Relaxed surfaces of SnIr3Te5 (P2/m)

Miller indices refer to the conventional cell with roughly a = 6.5 Å, b = 4.1 Å, c = 16.3 Å, beta = 91.0°. A slab's termination, or an adsorbate's site, needn't be the most stable one. Unless it was free, the lattice is the bulk crystal's, which may come from another functional.

A (013) slab with Ir2Te14 beyond the crystal's formula (Ir20Sn6Te44), relaxed in r2SCAN:
70
Lattice="6.4531 0 0 -0.2978 20.3353 0 0 0 29.2143" pbc="T T F"
Te 5.399 15.347 7.374
Te 4.496 12.745 7.518
Te 2.335 1.34 9.03
Te 2.209 15.057 8.968
Te 0.69 18.275 9.003
Te 0.815 11.591 9.212
Te 0.904 4.809 9.472
Ir 3.121 12.698 9.817
Ir 0.051 2.334 9.897
Ir -0.186 15.891 9.853
Ir 2.866 19.327 9.953
Te 4.073 3.298 10.21
Te 5.293 20.197 10.343
Te 3.66 10.102 10.397
Te 5.352 6.54 10.496
Sn 3.842 16.861 10.45
Te 5.499 13.511 10.603
Te 0.705 9.248 12.19
Te 0.83 2.4 12.286
Sn 2.149 5.697 12.255
Te 0.694 15.924 12.293
Te 2.065 19.342 12.32
Te 2.276 12.634 12.353
Ir 3.191 3.336 12.863
Ir 6.32 6.848 12.979
Ir 3.026 10.187 13.031
Ir 6.151 20.312 12.973
Ir -0.139 13.523 13.081
Ir 2.952 16.962 13.087
Te 4.06 0.952 13.618
Te 5.465 4.391 13.63
Te 3.867 7.725 13.614
Te 5.45 11.073 13.731
Te 5.33 17.844 13.694
Sn 3.914 14.522 13.804
Sn 2.242 3.357 15.411
Te 0.826 0.036 15.52
Te 0.706 6.807 15.484
Te 2.288 10.154 15.601
Te 0.691 13.489 15.584
Te 2.095 16.928 15.596
Ir 3.203 0.918 16.127
Ir 6.294 4.357 16.133
Ir 3.129 7.693 16.183
Ir 6.288 11.032 16.235
Ir 6.16 17.903 16.241
Ir 2.964 14.543 16.352
Te 5.461 1.956 16.921
Te 3.879 5.246 16.861
Te 5.325 15.48 16.928
Te 3.793 18.873 16.894
Te 5.451 8.632 17.025
Sn 4.007 12.183 16.959
Te 0.656 4.369 18.611
Te 0.804 11.34 18.718
Sn 2.313 1.019 18.764
Te 2.495 7.778 18.817
Te 0.564 18.018 18.872
Te 2.082 14.582 19.005
Ir 6.105 15.546 19.317
Ir 2.992 18.889 19.261
Ir 6.341 1.989 19.361
Ir 3.034 5.182 19.398
Te 5.251 13.071 19.743
Te 5.341 6.289 20.002
Te 3.947 2.823 20.246
Te 3.82 16.54 20.184
Te 5.168 19.94 20.212
Te 1.659 5.135 21.697
Te 0.757 2.533 21.84

A (013) slab with Ir4Te12 beyond the crystal's formula (Ir22Sn6Te42), relaxed in r2SCAN:
70
Lattice="6.4531 0 0 -0.2978 20.3353 0 0 0 28.7861" pbc="T T F"
Te 0.919 2.376 7.377
Te 1.87 19.055 7.514
Ir 0.076 0.047 8.193
Ir 3.211 3.264 8.245
Te 2.782 5.896 8.217
Te 4.047 0.81 8.513
Te 5.56 17.775 8.535
Te 5.58 4.253 8.58
Te 0.782 6.662 10.242
Te 2.208 10.049 10.404
Te 2.114 16.851 10.379
Te 0.739 13.389 10.464
Sn 2.235 3.256 10.606
Te 0.571 20.278 10.552
Ir 3.21 0.851 11.157
Ir 6.341 4.305 11.181
Ir -0.214 17.846 11.183
Ir 2.991 7.642 11.252
Ir -0.105 11.09 11.331
Ir 2.891 14.52 11.346
Te 3.91 5.246 11.848
Te 5.417 8.626 11.818
Sn 3.879 11.994 11.807
Te 5.336 15.353 11.782
Te 3.781 18.735 11.793
Te 5.493 1.882 11.884
Sn 2.275 0.861 13.688
Te 0.728 4.292 13.676
Te 2.244 7.714 13.697
Te 0.667 11.044 13.708
Te 2.073 14.477 13.719
Te 0.559 17.867 13.708
Ir 2.922 18.757 14.349
Ir 6.344 1.875 14.392
Ir 3.078 5.257 14.393
Ir 6.264 8.639 14.394
Ir 2.936 12.092 14.437
Ir 6.155 15.425 14.393
Te 3.911 2.8 15.089
Te 5.428 6.222 15.11
Sn 3.881 9.653 15.098
Te 5.298 12.982 15.078
Te 3.785 16.372 15.067
Te 5.19 19.805 15.078
Te 2.246 5.268 16.938
Te 0.662 8.632 16.902
Te 0.738 1.888 16.968
Te 2.077 12.114 16.993
Te 0.522 15.496 17.004
Sn 1.979 18.855 16.979
Ir 2.966 16.329 17.44
Ir 3.164 2.872 17.534
Ir 5.963 19.759 17.455
Ir 6.268 6.209 17.605
Ir 2.946 9.663 17.629
Ir 6.072 13.003 17.603
Sn 3.92 7.258 18.181
Te 5.287 10.571 18.234
Te 5.119 17.461 18.323
Te 3.947 0.465 18.382
Te 3.743 13.998 18.407
Te 5.374 3.852 18.544
Te 0.576 6.261 20.207
Te 2.108 9.703 20.273
Te 0.298 13.074 20.251
Ir 2.944 7.25 20.541
Te 3.374 4.618 20.569
Ir 6.079 10.467 20.593
Te 3.987 11.794 21.273
Te 5.237 8.138 21.409

A (013) slab with Sn2Te14 beyond the crystal's formula (Ir18Sn8Te44), relaxed in r2SCAN:
70
Lattice="6.4531 0 0 -0.2978 20.3353 0 0 0 28.7861" pbc="T T F"
Te 1.251 12.328 7.383
Te 1.373 19.203 7.635
Te 4.165 0.181 8.558
Te 5.208 17.915 8.642
Te 3.936 7.012 8.691
Te 5.417 11.05 8.679
Sn 3.57 13.513 8.706
Te 4.826 4.364 8.835
Te 0.587 20.275 10.249
Te 0.789 6.736 10.318
Te 2.313 10.048 10.365
Te 0.64 13.497 10.394
Te 2.068 16.891 10.362
Sn 2.299 3.249 10.52
Ir 3.221 0.806 11.037
Ir 6.339 4.367 11.131
Ir 6.151 17.873 11.146
Ir 3.116 7.594 11.206
Ir -0.108 11.066 11.173
Ir 2.931 14.445 11.186
Te 5.553 1.849 11.83
Te 5.509 8.598 11.835
Te 5.325 15.384 11.839
Te 3.724 18.753 11.846
Te 3.915 5.196 11.928
Sn 3.896 11.96 11.871
Sn 2.22 0.893 13.568
Te 0.735 4.283 13.643
Te 2.298 7.737 13.715
Te 0.706 11.025 13.66
Te 2.092 14.48 13.677
Te 0.507 17.895 13.688
Ir 2.869 18.782 14.348
Ir 6.293 1.916 14.413
Ir 3.078 5.257 14.393
Ir 6.315 8.598 14.373
Ir 2.988 12.068 14.438
Ir 6.155 15.425 14.393
Te 3.857 2.777 15.071
Te 5.421 6.23 15.144
Te 5.35 12.954 15.098
Te 3.766 16.37 15.109
Te 5.152 19.824 15.126
Sn 3.936 9.621 15.218
Te 2.241 5.318 16.858
Te 2.133 12.096 16.94
Te 0.532 15.465 16.947
Sn 1.961 18.889 16.915
Te 0.646 1.916 16.951
Te 0.602 8.665 16.956
Ir 3.039 2.92 17.58
Ir 6.159 12.976 17.64
Ir 2.927 16.404 17.6
Ir 5.966 19.784 17.613
Ir 6.27 6.146 17.655
Ir 2.935 9.708 17.75
Sn 3.856 7.265 18.266
Te 3.842 0.466 18.422
Te 3.79 13.958 18.425
Te 5.218 17.352 18.392
Te 5.366 3.777 18.468
Te 5.271 10.574 18.537
Te 1.33 6.15 19.951
Te 2.22 3.502 20.095
Te 0.65 12.934 20.144
Sn 2.287 17.336 20.08
Te 0.441 19.799 20.107
Te 1.99 10.333 20.228
Te 4.485 11.647 21.151
Te 4.607 18.521 21.403

A (013) slab with Te14 beyond the crystal's formula (Ir18Sn6Te44), relaxed in r2SCAN:
68
Lattice="6.4531 0 0 -0.2978 20.3353 0 0 0 29.2143" pbc="T T F"
Te 5.425 15.308 7.353
Te 4.537 12.697 7.484
Te 2.224 15.015 8.934
Te 0.629 18.255 9.08
Te 0.852 11.53 9.177
Te 2.308 1.289 9.358
Te 1.832 5.796 9.592
Ir 3.153 12.653 9.771
Ir -0.173 15.83 9.834
Ir 2.864 19.247 10.051
Te 4.06 3.26 10.353
Te 3.609 10.06 10.369
Sn 3.864 16.78 10.443
Te 5.275 20.175 10.366
Te 5.708 6.478 10.457
Te 5.52 13.454 10.571
Te 0.843 2.449 12.086
Te 0.711 9.217 12.217
Te 2.296 12.629 12.326
Te 0.706 15.904 12.273
Sn 2.174 5.719 12.406
Te 2.058 19.344 12.386
Ir 3.176 3.347 12.922
Ir 6.437 0.004 12.954
Ir 6.332 6.833 13.043
Ir 3.036 10.177 13.012
Ir -0.129 13.508 13.036
Ir 2.96 16.961 13.065
Te 4.068 0.98 13.644
Te 5.524 4.338 13.645
Te 3.884 7.723 13.619
Te 5.464 11.069 13.682
Te 5.342 17.839 13.685
Sn 3.948 14.514 13.796
Sn 2.208 3.366 15.419
Te 0.813 0.041 15.529
Te 0.691 6.811 15.532
Te 2.271 10.157 15.596
Te 0.631 13.542 15.57
Te 2.087 16.9 15.57
Ir 3.196 0.919 16.149
Ir 6.284 4.372 16.178
Ir 3.119 7.703 16.202
Ir 6.277 11.047 16.171
Ir 2.98 14.533 16.292
Ir 6.172 17.876 16.26
Sn 3.982 12.16 16.809
Te 3.8 18.871 16.828
Te 5.449 1.976 16.942
Te 3.859 5.251 16.889
Te 5.444 8.663 16.997
Te 5.312 15.431 17.128
Te 0.635 4.426 18.643
Sn 2.291 1.1 18.771
Te 2.547 7.82 18.845
Te 0.448 11.402 18.757
Te 0.583 18.04 18.848
Te 2.095 14.62 18.861
Ir 2.994 18.968 19.164
Ir 6.328 2.05 19.38
Ir 3.003 5.227 19.443
Te 4.323 12.084 19.623
Te 3.848 16.591 19.857
Te 5.303 6.35 20.037
Te 5.228 19.96 20.135
Te 3.931 2.865 20.281
Te 1.618 5.183 21.731
Te 0.73 2.572 21.862

A (013) slab with Ir4Te14 beyond the crystal's formula (Ir22Sn6Te44), relaxed in r2SCAN:
72
Lattice="6.4531 0 0 -0.2978 20.3353 0 0 0 28.7861" pbc="T T F"
Te 0.874 2.365 7.298
Te 1.699 18.941 7.418
Ir 3.215 3.098 8.15
Ir 0.013 0.064 8.153
Te 3.983 0.724 8.53
Te 5.54 17.791 8.513
Te 5.451 4.297 8.554
Te 4.241 7.889 8.786
Te 5.342 10.456 8.763
Te 0.788 6.77 10.353
Te 2.198 10.151 10.387
Te 0.715 13.401 10.401
Te 2.103 16.845 10.397
Sn 2.222 3.274 10.503
Te 0.524 20.293 10.52
Ir 3.171 0.849 11.127
Ir -0.24 17.84 11.148
Ir 6.335 4.369 11.151
Ir 3.091 7.737 11.211
Ir 6.261 11.002 11.237
Ir 2.875 14.508 11.353
Te 5.461 1.911 11.83
Te 3.897 5.265 11.82
Sn 3.842 12.006 11.846
Te 5.325 15.334 11.783
Te 3.755 18.738 11.773
Te 5.482 8.629 11.951
Sn 2.245 0.867 13.646
Te 0.723 4.308 13.645
Te 2.277 7.721 13.725
Te 0.686 11.053 13.691
Te 2.076 14.471 13.735
Te 0.53 17.877 13.691
Ir 6.302 1.9 14.345
Ir 2.902 18.762 14.322
Ir 3.078 5.257 14.393
Ir 6.306 8.614 14.441
Ir 6.155 15.425 14.393
Ir 2.955 12.087 14.464
Te 3.879 2.793 15.061
Te 5.432 6.206 15.142
Sn 3.911 9.647 15.14
Te 5.327 12.972 15.095
Te 3.782 16.378 15.051
Te 5.171 19.796 15.095
Te 0.673 1.885 16.835
Sn 2.015 18.843 16.941
Te 2.259 5.249 16.966
Te 0.694 8.603 16.956
Te 2.102 12.111 17.013
Te 0.533 15.516 17.004
Ir 2.982 16.341 17.433
Ir 6.049 19.847 17.55
Ir 3.065 2.777 17.575
Ir 6.274 6.145 17.635
Ir 6.098 13.009 17.639
Ir 2.984 9.665 17.66
Sn 3.933 7.24 18.283
Te 5.334 10.557 18.266
Te 3.958 0.363 18.399
Te 5.367 3.744 18.433
Te 3.754 14.004 18.39
Te 5.142 17.448 18.385
Te 0.813 0.058 20.023
Te 1.914 2.625 20
Te 0.704 6.217 20.232
Te 2.172 9.789 20.257
Te 0.317 13.059 20.273
Ir 2.941 7.416 20.636
Ir 6.142 10.45 20.633
Te 4.159 11.908 21.368
Te 5.281 8.149 21.488

A (013) slab with Ir2Sn2Te18 beyond the crystal's formula (Ir14Sn6Te38), relaxed in r2SCAN:
58
Lattice="6.4531 0 0 -0.2978 20.3353 0 0 0 25.9563" pbc="T T F"
Te 4.34 6.212 7.207
Te 4.109 12.702 7.331
Te 4.952 8.948 7.362
Te 5.051 15.369 7.441
Te 0.777 11.688 8.898
Te 0.835 4.965 9.052
Sn 2.234 8.278 9.149
Te 0.682 18.225 9.131
Te 2.324 15.11 9.186
Te 2.001 1.62 9.331
Ir 3.176 5.91 9.615
Ir 6.311 9.293 9.697
Ir -0.173 15.742 9.692
Ir 3.1 12.623 9.806
Te 3.992 3.377 10.241
Te 5.542 6.817 10.41
Te 3.91 10.195 10.469
Te 5.527 13.429 10.531
Te 5.205 19.702 10.523
Sn 4.132 16.819 10.832
Te 0.858 2.353 11.917
Sn 2.182 5.771 12.141
Te 0.729 9.232 12.215
Te 2.3 12.646 12.346
Te 0.683 15.955 12.339
Te 2.09 19.378 12.305
Ir 3.144 3.349 12.795
Ir 6.295 6.867 12.935
Ir 0 0 12.978
Ir 3.078 10.168 12.978
Ir -0.139 13.468 13.021
Ir 3.011 16.986 13.161
Te 5.472 4.38 13.618
Te 3.856 7.689 13.61
Te 4.065 0.957 13.652
Te 5.427 11.104 13.742
Sn 3.973 14.565 13.815
Te 5.298 17.982 14.039
Sn 2.023 3.516 15.124
Te 0.95 0.633 15.433
Te 0.629 6.906 15.425
Te 2.245 10.14 15.487
Te 0.614 13.518 15.546
Te 2.164 16.958 15.716
Ir 3.055 7.712 16.15
Ir 6.328 4.593 16.264
Ir -0.156 11.042 16.26
Ir 2.979 14.426 16.341
Te 4.154 18.716 16.625
Te 5.473 2.111 16.826
Te 3.832 5.226 16.771
Sn 3.921 12.057 16.807
Te 5.32 15.37 16.904
Te 5.378 8.647 17.058
Te 1.104 4.966 18.515
Te 2.046 7.634 18.625
Te 1.203 11.388 18.594
Te 1.815 14.123 18.75

A (013) slab with Sn2Te2 beyond the crystal's formula (Ir18Sn8Te32), relaxed in r2SCAN:
58
Lattice="6.4531 0 0 -0.2978 20.3353 0 0 0 25.8536" pbc="T T F"
Te 4.812 6.293 7.432
Sn 4.314 15.034 7.947
Te 2.081 19.225 8.815
Te 0.932 2.346 8.909
Te 0.74 9.142 8.875
Te 2.131 12.564 9.019
Te 0.697 15.886 8.953
Sn 2.361 5.719 9.054
Ir 6.315 6.744 9.686
Ir -0.168 20.252 9.719
Ir 3.179 3.29 9.764
Ir 6.21 13.596 9.807
Ir 3.006 16.794 9.757
Ir 2.957 10.156 9.854
Te 4.133 0.829 10.129
Te 5.541 4.272 10.347
Te 5.379 11.108 10.338
Te 5.366 17.805 10.321
Te 3.9 7.736 10.398
Sn 3.792 14.327 10.688
Te 0.588 20.318 12.149
Sn 2.255 3.318 12.175
Te 0.737 6.747 12.18
Te 2.218 10.168 12.316
Te 0.588 13.53 12.299
Te 2.089 16.921 12.25
Ir 3.277 0.894 12.716
Ir 6.367 4.332 12.915
Ir 3.078 7.712 12.927
Ir 6.242 11.093 12.939
Ir 6.155 17.88 12.927
Ir 2.879 14.53 13.138
Te 3.938 5.256 13.538
Te 5.567 1.894 13.554
Te 3.769 18.839 13.603
Te 5.418 8.678 13.674
Sn 3.901 12.106 13.679
Te 5.269 15.441 13.705
Sn 2.363 1.097 15.165
Te 0.776 4.317 15.516
Te 2.255 7.689 15.456
Te 0.614 11.153 15.507
Te 0.491 17.955 15.532
Te 2.022 14.596 15.725
Ir 6.398 1.828 16.047
Ir 3.198 5.268 16
Ir 2.977 12.135 16.09
Ir 6.026 15.508 16.135
Ir 2.852 18.966 16.096
Ir 6.294 8.68 16.168
Te 4.025 2.861 16.834
Sn 3.795 9.705 16.799
Te 5.223 13.079 16.944
Te 5.161 19.874 16.9
Te 5.415 6.283 16.978
Te 3.776 16.535 17.039
Sn 1.841 0.391 17.907
Te 1.343 9.132 18.422
